Relaxed structures from a DFT study of the reaction In(CH3)3(g) → In(CH3)2* + CH3* (dissociative adsorption; In(CH3)2 goes to the N atom and CH3 to the In atom) at two bonded surface atoms (bare In and bare N) on clean InN(10-10)

They can include metastable forms and reference structures, such as a clean host or a free molecule. Learned potentials proposed many of the starting structures, and made any amorphous part.

A slab (C3H25In49N48), relaxed in r2SCAN+rVV10 with the first 48 atoms held:
125
Lattice="14.1508 0 0 0 11.4112 0 0 0 27.5" pbc="T T F"
H 0 5.147 6
H 3.538 5.147 6
H 7.075 5.147 6
H 10.613 5.147 6
H 0 10.852 6
H 3.538 10.852 6
H 7.075 10.852 6
H 10.613 10.852 6
H 0 2.487 6.701
H 3.538 2.487 6.701
H 7.075 2.487 6.701
H 10.613 2.487 6.701
H 0 8.193 6.701
H 3.538 8.193 6.701
H 7.075 8.193 6.701
H 10.613 8.193 6.701
In 0 0 7.658
In 3.538 0 7.658
In 7.075 0 7.658
In 10.613 0 7.658
N 0 2.165 7.658
N 3.538 2.165 7.658
N 7.075 2.165 7.658
N 10.613 2.165 7.658
In 0 5.706 7.658
In 3.538 5.706 7.658
In 7.075 5.706 7.658
In 10.613 5.706 7.658
N 0 7.87 7.658
N 3.538 7.87 7.658
N 7.075 7.87 7.658
N 10.613 7.87 7.658
In 1.769 2.853 8.68
In 5.307 2.853 8.68
In 8.844 2.853 8.68
In 12.382 2.853 8.68
N 1.769 5.018 8.68
N 5.307 5.018 8.68
N 8.844 5.018 8.68
N 12.382 5.018 8.68
In 1.769 8.558 8.68
In 5.307 8.558 8.68
In 8.844 8.558 8.68
In 12.382 8.558 8.68
N 1.769 10.723 8.68
N 5.307 10.723 8.68
N 8.844 10.723 8.68
N 12.382 10.723 8.68
N 1.768 2.132 10.706
N 5.307 2.128 10.7
N 8.845 2.131 10.706
N 12.382 2.126 10.703
In 1.764 5.658 10.732
In 5.306 5.671 10.721
In 8.849 5.658 10.732
In 12.382 5.661 10.74
N 1.768 7.835 10.702
N 5.306 7.845 10.699
N 8.845 7.835 10.702
N 12.382 7.841 10.716
In 1.764 11.361 10.737
In 5.306 11.362 10.734
In 8.849 11.361 10.737
In 12.382 11.352 10.741
In 3.542 2.827 11.699
In 7.071 2.827 11.699
In 10.616 2.845 11.699
In 14.148 2.845 11.699
N 3.546 4.981 11.744
N 7.067 4.981 11.743
In 0.008 8.543 11.722
In 10.605 8.543 11.722
In 3.536 8.572 11.692
In 7.077 8.572 11.692
N 0.001 5 11.773
N 10.612 5 11.773
N 0.001 10.697 11.767
N 3.537 10.725 11.767
N 7.076 10.725 11.766
N 10.612 10.697 11.767
N 3.536 7.83 13.737
N 7.077 7.83 13.737
N 0.001 2.099 13.778
N 3.563 2.125 13.801
N 7.05 2.125 13.801
N 10.612 2.099 13.779
In 3.503 5.689 13.806
In 7.111 5.689 13.805
N 0.02 7.821 13.815
N 10.593 7.821 13.815
In -0.001 5.664 13.894
In 10.614 5.664 13.894
In 0.009 11.349 13.886
In 10.604 11.349 13.886
In 3.549 11.36 13.893
In 7.064 11.359 13.893
In 1.766 2.98 14.542
In 8.847 2.98 14.543
In 12.382 2.98 14.547
In 5.307 3.009 14.6
In 1.799 8.683 14.632
In 5.306 8.66 14.58
In 8.813 8.682 14.634
In 12.382 8.691 14.565
N 1.785 5.002 14.808
N 8.828 5.002 14.807
N 12.382 5.001 14.827
N 5.307 5.08 14.801
N 1.778 10.721 14.83
N 5.307 10.691 14.83
N 8.835 10.721 14.83
N 12.382 10.715 14.818
H 2.694 6.798 16.385
H 7.928 6.801 16.376
H 3.618 8.332 16.725
H 7.004 8.334 16.722
In 5.313 6.002 16.867
C 3.469 7.279 16.995
C 7.156 7.282 16.99
H 4.43 3.528 17.563
H 6.216 3.536 17.563
C 5.321 4.076 17.892
H 3.134 7.272 18.035
H 7.497 7.273 18.028
H 5.321 4.082 18.982

A slab (C3H25In49N48), relaxed in r2SCAN+rVV10 with the first 48 atoms held:
125
Lattice="14.1508 0 0 0 11.4112 0 0 0 27.5" pbc="T T F"
H 0 5.147 6
H 3.538 5.147 6
H 7.075 5.147 6
H 10.613 5.147 6
H 0 10.852 6
H 3.538 10.852 6
H 7.075 10.852 6
H 10.613 10.852 6
H 0 2.487 6.701
H 3.538 2.487 6.701
H 7.075 2.487 6.701
H 10.613 2.487 6.701
H 0 8.193 6.701
H 3.538 8.193 6.701
H 7.075 8.193 6.701
H 10.613 8.193 6.701
In 0 0 7.658
In 3.538 0 7.658
In 7.075 0 7.658
In 10.613 0 7.658
N 0 2.165 7.658
N 3.538 2.165 7.658
N 7.075 2.165 7.658
N 10.613 2.165 7.658
In 0 5.706 7.658
In 3.538 5.706 7.658
In 7.075 5.706 7.658
In 10.613 5.706 7.658
N 0 7.87 7.658
N 3.538 7.87 7.658
N 7.075 7.87 7.658
N 10.613 7.87 7.658
In 1.769 2.853 8.68
In 5.307 2.853 8.68
In 8.844 2.853 8.68
In 12.382 2.853 8.68
N 1.769 5.018 8.68
N 5.307 5.018 8.68
N 8.844 5.018 8.68
N 12.382 5.018 8.68
In 1.769 8.558 8.68
In 5.307 8.558 8.68
In 8.844 8.558 8.68
In 12.382 8.558 8.68
N 1.769 10.723 8.68
N 5.307 10.723 8.68
N 8.844 10.723 8.68
N 12.382 10.723 8.68
N 1.761 2.127 10.699
N 5.307 2.131 10.706
N 8.852 2.127 10.699
N 12.382 2.134 10.709
In 1.77 5.663 10.736
In 5.307 5.662 10.726
In 8.844 5.663 10.736
In 12.382 5.656 10.734
N 1.78 7.841 10.709
N 5.307 7.835 10.701
N 8.833 7.841 10.709
N 12.382 7.837 10.702
In 1.767 11.357 10.736
In 5.307 11.36 10.735
In 8.846 11.357 10.736
In 12.382 11.365 10.738
In 0.002 2.844 11.708
In 3.526 2.839 11.685
In 7.088 2.839 11.685
In 10.612 2.844 11.708
In 0.002 8.556 11.693
In 3.555 8.551 11.722
In 7.059 8.551 11.722
In 10.611 8.556 11.693
N 0.002 4.998 11.76
N 3.547 4.994 11.764
N 7.066 4.994 11.764
N 10.611 4.998 11.76
N -0.001 10.709 11.769
N 3.537 10.704 11.758
N 7.076 10.704 11.758
N 10.614 10.71 11.769
N 0.012 2.123 13.798
N 3.501 2.103 13.764
N 7.113 2.103 13.764
N 10.601 2.123 13.798
In 3.536 5.677 13.85
In 7.077 5.677 13.85
N 3.575 7.831 13.8
N 7.038 7.831 13.8
N 10.621 7.824 13.773
N 14.143 7.824 13.773
In 10.62 5.672 13.87
In 14.144 5.672 13.87
In 3.533 11.349 13.873
In 7.08 11.349 13.873
In 0.007 11.374 13.889
In 10.607 11.374 13.889
In 5.307 2.877 14.488
In 1.774 8.683 14.538
In 8.839 8.683 14.538
In 12.382 8.718 14.545
In 1.771 3.018 14.589
In 8.842 3.018 14.589
In 12.382 2.994 14.556
In 5.307 8.714 14.74
N 5.306 4.928 14.81
N 1.773 5.05 14.806
N 8.84 5.05 14.806
N 12.382 5.017 14.818
N 1.769 10.703 14.819
N 8.845 10.703 14.819
N 12.382 10.738 14.824
N 5.307 10.771 14.833
H 4.38 7.328 16.441
H 6.235 7.327 16.44
C 5.308 7.208 17.012
H 3.492 2.885 17.076
H 7.117 2.881 17.071
In 5.306 4.958 17.08
H 2.587 4.417 17.206
H 8.024 4.411 17.202
C 3.459 3.87 17.565
C 7.152 3.865 17.562
H 5.309 7.848 17.89
H 3.364 3.682 18.636
H 7.248 3.674 18.632
